Relaxed crystal structures

UNi2Al3 (P6/mmm), relaxed in r2SCAN:
{"group": "P6/mmm", "cell": {"a": 5.192, "c": 4.024}, "sites": [["U", "1a", 0, 0, 0], ["Ni", "2c", "1/3", "2/3", 0], ["Al", "3g", 0.5, 0, 0.5]]}

UNi2Be3 (P6/mmm), relaxed in r2SCAN:
{"group": "P6/mmm", "cell": {"a": 4.723, "c": 3.771}, "sites": [["U", "1a", 0, 0, 0], ["Ni", "2c", "1/3", "2/3", 0], ["Be", "3g", 0.5, 0, 0.5]]}

TaNi2Be3 (P6/mmm), relaxed in r2SCAN:
{"group": "P6/mmm", "cell": {"a": 4.439, "c": 3.653}, "sites": [["Ta", "1a", 0, 0, 0], ["Ni", "2c", "1/3", "2/3", 0], ["Be", "3g", 0.5, 0, 0.5]]}

ThNi2Pt3 (Imm2), relaxed in r2SCAN:
{"group": "Imm2", "cell": {"a": 5.37, "b": 5.093, "c": 7.166}, "sites": [["Th", "2a", 0, 0, 0], ["Pt", "2b", 0, 0.5, 0.7288], ["Pt", "4c", 0.2493, 0, 0.6249], ["Ni", "4d", 0, 0.248, 0.3804]]}

ThNi2Pt3 (P6/mmm), relaxed in r2SCAN:
{"group": "P6/mmm", "cell": {"a": 8.988, "c": 4.274}, "sites": [["Th", "1a", 0, 0, 0], ["Th", "2d", "1/3", "2/3", 0.5], ["Ni", "6l", 0.1732, 0.3464, 0], ["Pt", "3f", 0.5, 0, 0], ["Pt", "6k", 0.3139, 0, 0.5]]}

NbNi2Be3 (P6/mmm), relaxed in r2SCAN:
{"group": "P6/mmm", "cell": {"a": 7.8, "c": 3.644}, "sites": [["Nb", "1a", 0, 0, 0], ["Nb", "2d", "1/3", "2/3", 0.5], ["Ni", "6l", 0.1868, 0.3736, 0], ["Be", "3f", 0.5, 0, 0], ["Be", "6k", 0.2996, 0, 0.5]]}

NbNi2Be3 (R3m), relaxed in r2SCAN:
{"group": "R3m", "cell": {"a": 4.406, "c": 11.014}, "sites": [["Nb", "3a", 0, 0, 0], ["Ni", "3a", 0, 0, 0.2396], ["Ni", "3a", 0, 0, 0.6304], ["Be", "9b", 0.5001, 0.4999, 0.1309]]}
